Relaxed surfaces of Li3Be2NaF8 (Ima2)

Miller indices refer to the conventional cell with roughly a = 12.5 Å, b = 5.4 Å, c = 8.1 Å. A slab's termination, or an adsorbate's site, needn't be the most stable one. Unless it was free, the lattice is the bulk crystal's, which may come from another functional.

A (100) slab (16 Be, 64 F, 24 Li and 8 Na atoms), relaxed in r2SCAN with the first 44 atoms held:
112
Lattice="9.7101 0 0 3.7886 8.9404 0 0 0 27.32" pbc="T T F"
Na 7.135 1.174 12.054
F 9.329 1.327 12.054
F 4.274 1.41 12.054
Na 1.97 1.641 12.054
Be 9.292 2.909 12.054
Be 4.41 2.95 12.054
F 7.82 3.385 12.054
F 2.968 3.602 12.054
Na 4.174 5.644 12.054
F 6.369 5.798 12.054
F 11.023 5.88 12.054
Na 8.72 6.111 12.054
Be 6.331 7.38 12.054
Be 11.159 7.42 12.054
F 4.86 7.855 12.054
F 9.717 8.072 12.054
F 10.044 3.347 13.339
F 5.107 3.472 13.339
F 7.084 7.817 13.339
F 11.856 7.942 13.339
Li 4.821 0.073 13.66
Li 6.803 4.41 13.66
Li 11.57 4.543 13.66
Li 3.842 8.881 13.66
F 1.655 0.927 13.988
F 6.354 1.162 13.988
F 8.405 5.397 13.988
F 3.394 5.633 13.988
F 8.708 1.083 15.108
F 2.5 3.125 15.108
F 5.747 5.553 15.108
F 9.25 7.595 15.108
F 3.853 1.083 15.25
Be 2.35 1.556 15.179
Be 7.205 1.556 15.179
Li 4.517 2.992 15.179
Li 9.372 2.992 15.179
F 7.355 3.125 15.25
F 10.602 5.553 15.25
Be 4.244 6.026 15.179
Be 9.099 6.026 15.179
Li 6.411 7.462 15.179
Li 11.266 7.462 15.179
F 4.395 7.595 15.25
F 3.559 5.226 7.608
F 8.401 5.476 7.608
F 1.22 2.262 7.834
Li 6.786 4.736 7.826
F 7.346 0.342 7.876
Li 2.283 3.931 7.861
F 2.944 0.227 8.138
F 6.584 2.911 8.311
Be 2.23 1.44 8.681
Be 7.132 1.489 8.8
F 10.542 4.774 8.809
Be 4.094 5.982 8.809
F 3.921 7.543 8.823
Li 11.507 7.759 8.817
Be 9.232 5.683 8.853
F 5.669 5.778 8.953
F 3.208 2.613 9.084
Li 9.737 2.945 9.1
Li 5.93 7.836 9.115
F 9.703 7.113 9.222
Li 4.977 2.587 9.299
F 8.431 1.74 9.6
F 5.991 1.087 9.843
F 1.479 0.9 9.954
F 8.354 5.153 10.041
F 3.339 5.476 10.057
Li 8.823 8.485 10.243
Li 9.536 0.2 10.404
Li 11.544 4.603 10.64
Li 6.798 4.485 10.718
F 7.099 7.796 10.773
F 11.841 8.029 10.81
F 10.193 3.339 10.898
F 5.228 3.514 10.872
Li 4.896 0.043 16.43
F 6.52 0.955 16.399
F 1.549 1.071 16.38
F 3.603 5.461 16.443
F 8.339 5.559 16.428
Li 9.589 0.066 16.455
Li 6.606 4.688 16.581
Li 1.944 4.528 16.825
F 11.92 7.791 16.847
F 5.286 3.261 16.865
F 7.122 7.965 16.89
F 10.094 3.323 17.198
F 9.008 1.097 17.946
F 6.079 5.917 17.963
F 3.129 3.412 18.13
Be 4.571 2.907 18.188
Be 6.634 7.308 18.225
F 4.576 1.27 18.339
Na 2.391 1.375 18.304
F 11.084 5.902 18.259
Be 11.543 7.381 18.294
Na 6.896 1.74 18.437
Be 9.529 2.518 18.411
Na 8.967 5.357 18.539
Na 4.038 5.489 18.723
F 8.341 3.309 18.945
F 5.623 8.281 18.89
F 10.469 8.367 18.872
F 7.869 7.207 19.175
F 12.778 7.466 19.231
Li 0.206 0.094 19.342
Li 8.806 8.681 19.326
F 5.331 3.429 19.355
F 10.479 2.038 19.534

A (010) slab (16 Be, 64 F, 24 Li and 8 Na atoms), relaxed in r2SCAN with the first 48 atoms held:
112
Lattice="8.0955 0 0 0 12.5 0 0 0 25.5907" pbc="T T F"
Na 1.499 3.125 11.175
F 2.156 7.441 11.314
F 2.156 11.31 11.314
F 5.969 1.84 11.38
Be 6.838 3.125 11.43
F 5.969 4.41 11.38
Li 4.036 7.769 11.375
Li 4.036 10.981 11.375
Be 1.229 0 11.455
Li 6.726 0 11.455
Li 4.036 1.519 11.535
Li 4.036 4.731 11.535
Be 1.229 6.25 11.455
Li 6.726 6.25 11.455
F 5.969 8.09 11.53
Be 6.838 9.375 11.479
F 5.969 10.66 11.53
F 2.156 1.191 11.596
F 2.156 5.059 11.596
Na 1.499 9.375 11.735
F 7.802 3.125 12.64
F 0.238 6.321 12.68
F 0.238 12.429 12.68
F 3.632 9.375 12.772
F 7.68 9.375 12.819
F 4.285 6.321 12.911
F 4.285 12.429 12.911
F 3.754 3.125 12.951
Na 5.547 9.375 13.855
F 6.204 1.191 13.995
F 6.204 5.059 13.995
Li 2.678 0 14.136
Be 5.277 0 14.136
Li 8.084 1.519 14.056
Li 8.084 4.731 14.056
Li 2.678 6.25 14.136
Be 5.277 6.25 14.136
F 1.921 8.09 14.061
Be 2.79 9.375 14.111
F 1.921 10.66 14.061
F 1.921 1.84 14.211
Be 2.79 3.125 14.16
F 1.921 4.41 14.211
Li 8.084 7.769 14.215
Li 8.084 10.981 14.215
F 6.204 7.441 14.277
F 6.204 11.31 14.277
Na 5.547 3.125 14.416
F 3.223 9.375 7.184
F 3.382 3.125 7.324
F 4.183 6.4 7.758
F 4.183 12.35 7.758
Na 5.163 9.375 8.002
Li 2.477 6.326 8.223
Li 2.477 12.424 8.223
Na 5.225 3.125 8.387
F 6.247 1.18 8.536
Be 2.503 3.125 8.509
F 6.247 5.07 8.536
F 1.571 8.04 8.53
Be 2.467 9.375 8.465
F 1.571 10.71 8.53
F 1.608 1.797 8.581
F 1.608 4.453 8.581
F 6.282 7.568 8.646
F 6.282 11.182 8.646
Be 5.318 6.323 8.755
Be 5.318 12.427 8.755
Li 7.943 1.523 9.089
Li 7.943 4.727 9.089
Li 7.995 7.817 9.211
Li 7.995 10.934 9.211
F 3.451 9.375 9.713
F 3.383 3.125 9.857
F 7.701 3.125 10.094
F 4.659 6.273 10.18
F 4.659 12.477 10.18
F 0.175 0.054 10.255
F 0.175 6.196 10.255
F 7.83 9.375 10.295
F 4.222 0.054 15.336
F 4.222 6.196 15.336
F 3.782 9.375 15.296
F 0.611 6.273 15.41
F 0.611 12.477 15.41
F 3.653 3.125 15.497
F 7.431 3.125 15.734
F 7.499 9.375 15.878
Li 3.947 7.817 16.379
Li 3.947 10.934 16.379
Li 3.895 1.523 16.502
Li 3.895 4.727 16.502
Be 1.27 6.323 16.836
Be 1.27 12.427 16.836
F 2.235 7.568 16.944
F 2.235 11.182 16.944
F 5.656 1.797 17.009
F 5.656 4.453 17.009
F 2.2 1.18 17.055
Be 6.551 3.125 17.082
F 2.2 5.07 17.055
F 5.618 8.04 17.06
Be 6.515 9.375 17.125
F 5.618 10.71 17.06
Na 1.177 3.125 17.204
Li 6.525 6.326 17.367
Li 6.525 12.424 17.367
Na 1.115 9.375 17.589
F 0.136 6.4 17.832
F 0.136 12.35 17.832
F 7.43 3.125 18.267
F 7.271 9.375 18.406

A (100) slab (8 Be, 32 F, 12 Li and 4 Na atoms), relaxed in r2SCAN with the first 22 atoms held:
56
Lattice="5.3618 0 0 0 8.0955 0 0 0 26.9991" pbc="T T F"
F 1.496 0.294 12.054
F 4.045 0.416 12.054
Be 2.705 1.258 12.054
Na 5.081 2.549 12.054
F 1.185 4.341 12.054
F 3.998 4.463 12.054
Be 5.337 5.306 12.054
Na 2.961 6.597 12.054
F 2.756 2.127 13.339
F 5.287 6.175 13.339
Li 0.08 0.012 13.66
Li 2.601 4.06 13.66
F 0.141 1.892 13.988
F 2.54 5.94 13.988
F 4.137 3.81 15.108
F 3.906 7.858 15.108
Li 2.681 1.37 15.179
Be 0 2.818 15.179
F 1.225 3.81 15.25
Li 0 5.418 15.179
Be 2.681 6.866 15.179
F 1.456 7.858 15.25
F 4.827 1.543 7.392
F 3.216 5.59 7.392
Li 3.268 3.765 7.714
Li 4.775 7.813 7.714
F 1.779 2.63 8.096
F 0.902 6.677 8.096
Be 0.276 2.288 8.437
Be 2.405 6.336 8.437
F 4.879 3.604 8.823
F 3.163 7.652 8.823
Li 2.372 1.212 9.221
Li 0.309 5.26 9.221
F 0.423 1.271 9.644
F 2.258 5.318 9.644
F 2.807 2.14 10.745
F 5.235 6.188 10.745
Li 2.604 3.981 10.951
Li 0.077 8.029 10.951
F 5.33 1.917 16.364
F 2.713 5.965 16.364
F 2.727 2.123 16.786
F 5.316 6.171 16.786
Li 2.676 4.037 17.044
Li 0.005 8.084 17.044
F 1.553 0.24 17.995
F 1.128 4.288 17.995
Be 2.695 1.264 18.121
Be 5.348 5.312 18.121
F 4.024 0.493 18.264
F 4.019 4.541 18.264
Na 0.121 2.374 18.718
Na 2.56 6.422 18.718
F 2.393 2.179 19.282
F 0.288 6.226 19.282

A (211) slab (12 Be, 48 F, 18 Li and 6 Na atoms), relaxed in r2SCAN with the first 32 atoms held:
84
Lattice="7.9142 0 0 -2.3242 9.4278 0 0 0 25.6587" pbc="T T F"
F 6.604 2.334 10.852
Li -0.578 7.872 10.938
Na 7.216 0.225 10.977
Li 0.638 3.262 11.046
F 2.487 4.287 11.167
F 1.213 8.973 11.249
Li 3.186 1.535 11.316
Li 2.024 6.249 11.316
F 1.32 1.683 11.996
F 0.209 6.494 12.097
F 3.557 8.52 12.112
F 4.815 3.99 12.303
Be 3.353 4.345 12.484
Be 2.191 9.059 12.484
F -1.58 8.766 12.638
F 4.479 1.17 12.827
F -0.295 4.08 12.814
Li 4.799 7.247 12.807
Li 6.015 2.637 12.915
F 3.205 5.856 12.91
Be 0.767 0.829 13.168
Be -0.379 5.575 13.201
F 7.205 1.182 13.491
F 2.839 3.342 13.497
F 6.093 5.994 13.593
F 1.773 8.24 13.688
Na -0.234 8.07 14.233
F 1.67 0.911 14.421
F 0.506 5.831 14.488
Li 3.562 1.941 14.574
Na 1.118 3.722 14.613
Li 2.454 6.759 14.682
F 0.539 0.999 7.575
Li 6.921 0.033 7.916
F -0.97 5.677 7.961
Li 0.25 3.029 8.069
F 1.388 4.705 8.135
F 4.773 7.655 8.234
F 2.984 0.336 8.344
F 6.359 2.762 8.433
Li -1.286 7.412 8.419
Be 1.616 0.843 8.704
Be 0.276 5.535 8.818
F 4.174 5.241 9.048
Li 2.887 3.899 9.22
F 5.747 0.484 9.287
F 0.435 7.051 9.327
F 1.57 2.272 9.376
Be 4.286 6.718 9.403
Li 1.756 8.594 9.377
Be 5.685 2.023 9.571
F -1.317 9.167 9.662
F 2.93 7.176 9.944
F 4.262 2.465 9.953
F -0.003 4.682 10.082
Na 5.782 4.545 10.35
F 5.422 6.866 10.534
Li 4.967 4.956 14.671
F 5.371 3.036 14.865
F 4.246 7.672 14.912
Li 6.151 0.283 14.994
F 3.314 5.19 15.697
F 4.437 0.626 15.777
F -0.278 2.648 15.96
F -1.322 7.495 15.981
Be 6.28 3.291 16.145
F 6.333 4.888 16.132
Be 5.14 7.864 16.235
Li 0.906 1.149 16.293
Li -0.086 6.14 16.26
F 1.374 7.636 16.266
F 2.48 2.944 16.371
F 5.026 9.395 16.424
Be 2.565 4.403 16.848
Be 1.393 9.093 16.804
F 2.356 0.318 17.108
F 1.217 5.085 17.1
F 4.641 6.968 17.4
F 5.569 3.068 17.47
Li 5.046 5.107 17.508
Na 3.821 1.922 17.956
F 3.394 4.559 18.148
Na 2.558 6.891 18.074
F 2.164 9.091 18.137

A (011) slab (12 Be, 48 F, 18 Li and 6 Na atoms), relaxed in r2SCAN with the first 32 atoms held:
84
Lattice="7.9142 0 0 -1.9574 7.6683 0 0 0 28.0979" pbc="T T F"
Li 2.383 0.591 11.747
Li 2.962 6.289 11.747
Li -0.07 2.385 11.88
Li 5.307 4.356 11.88
F 1.014 6.399 12.689
F 0.717 3.922 12.819
F -1.313 5.499 12.819
F 5.602 0.023 12.943
F 3.572 1.599 12.943
F 5.951 2.567 12.906
F 0.846 0.974 13.166
F 3.713 4.895 13.166
Li 2.532 3.259 13.299
Be 0.129 5.261 13.341
Li 5.51 7.093 13.299
Be 5.049 1.405 13.381
Na 1.626 7.187 14.649
Be 0.883 1.136 14.734
Be 3.861 4.971 14.734
F 0.213 5.368 14.881
F 5.026 1.376 14.963
F 0.464 2.538 15.128
Na 6.372 3.109 15.117
F 5.323 4.912 15.128
F 2.995 3.74 15.208
F 5.861 7.661 15.208
F 2.249 0.955 15.364
F 3.347 6.249 15.364
Li 1.146 3.951 16.218
Li -1.391 5.921 16.218
Li 6.027 0.047 16.35
Li 3.491 2.018 16.35
F 4.696 0.951 8.016
Li 1.698 4.593 8.008
Li -0.906 6.616 8.008
F 2.347 0.142 8.227
F 2.535 6.144 8.227
F -0.238 2.624 8.417
F 5.58 4.252 8.417
F 0.005 5.1 8.485
Be 1.918 7.563 8.647
F 2.57 3.209 8.756
F 5.452 7.118 8.756
Li 1.365 1.699 8.916
Be -0.93 3.897 8.899
Li 4.287 5.577 8.916
Na 5.494 1.978 9.642
F 1.932 7.581 10.242
Be 2.751 3.378 10.308
Be 5.571 7.335 10.308
F 6.929 3.826 10.469
F 2.33 4.802 10.662
Na 0.365 5.564 10.705
F -0.859 7.28 10.662
F 7.031 1.005 10.803
F 4.171 3.227 10.803
F 1.783 2.276 10.867
F 4.743 6.125 10.867
F 4.177 0.284 17.28
F 6.807 1.575 17.319
F 4.778 3.151 17.319
F -0.807 4.055 17.34
F 1.763 5.388 17.281
F -0.151 6.875 17.281
Li 0.507 0.472 17.59
Li 3.311 4.442 17.59
F 2.143 2.861 17.715
F 5.22 6.619 17.715
Be 6.213 2.904 17.841
Be 1.313 6.785 17.776
F 1.23 1.063 19.178
Be 1.927 2.459 19.229
F 3.704 5.289 19.178
Be 4.885 6.31 19.229
Na -0.004 5.089 19.274
F 1.328 6.804 19.304
F 6.09 2.746 19.405
Na 4.597 0.824 19.512
F 6.582 0 19.929
F 3.308 2.543 19.929
Li -0.342 1.647 19.98
F 0.855 3.255 19.989
Li 4.659 3.91 19.98
F 5.921 5.468 19.989
